Relaxed surfaces of NiB (Cmcm)

Miller indices refer to the conventional cell with roughly a = 2.9 Å, b = 7.3 Å, c = 2.9 Å. A slab's termination, or an adsorbate's site, needn't be the most stable one. Unless it was free, the lattice is the bulk crystal's, which may come from another functional.

A (111) slab with Cl added as an adsorbate (B30ClNi30), relaxed in RPBE with the first 30 atoms held:
61
Lattice="-5.1005 4.0762 0 -6.8789 -4.0762 0 0 0 22.8496" pbc="T T F"
B -10.957 -0.242 5.825
B -6.964 -0.242 5.825
B -2.971 -0.242 5.825
Ni -5.913 -2.207 5.979
Ni -7.02 1.869 5.979
Ni -3.027 1.869 5.979
B -7.923 -1.638 6.291
B -3.93 -1.638 6.291
Ni -9.013 0.228 6.297
Ni -5.019 0.228 6.297
Ni -1.026 0.228 6.297
B -5.037 2.438 6.291
B -7.013 -2.47 7.698
B -8.121 1.607 7.698
B -4.127 1.607 7.698
Ni -10.984 -0.288 7.969
Ni -6.991 -0.288 7.969
Ni -2.998 -0.288 7.969
Ni -8.991 -1.924 8.363
Ni -4.998 -1.924 8.363
Ni -6.105 2.153 8.363
B -9.009 0.256 8.511
B -5.016 0.256 8.511
B -1.023 0.256 8.511
B -8.088 -0.591 9.807
B -4.095 -0.591 9.807
B -5.202 3.485 9.807
Ni -6.978 -2.488 9.941
Ni -8.086 1.588 9.941
Ni -4.092 1.588 9.941
Ni -10.103 -0.057 10.41
Ni -6.11 -0.059 10.41
Ni -2.113 -0.06 10.403
B -8.987 -1.952 10.539
B -4.996 -1.957 10.533
B -6.116 2.118 10.55
B -8.066 -2.812 11.828
B -9.162 1.276 11.839
B -5.173 1.269 11.834
Ni -8.087 -0.617 11.993
Ni -4.085 -0.634 11.984
Ni -5.206 3.433 11.992
Ni -6.094 -2.27 12.35
Ni -7.177 1.793 12.424
Ni -3.191 1.813 12.356
B -10.071 -0.076 12.637
B -6.064 -0.082 12.641
B -2.068 -0.09 12.647
Ni -8.059 -2.764 14.032
B -9.149 -0.903 14.024
Ni -9.187 1.331 14.002
Ni -5.152 1.315 14.008
B -6.285 3.154 14.039
B -5.14 -0.892 14.053
Ni -7.157 -0.345 14.337
Ni -11.158 -0.334 14.357
Ni -3.174 -0.3 14.358
B -6.113 -2.29 14.496
B -3.23 1.793 14.514
B -7.183 1.852 14.868
Cl -7.266 1.474 16.647
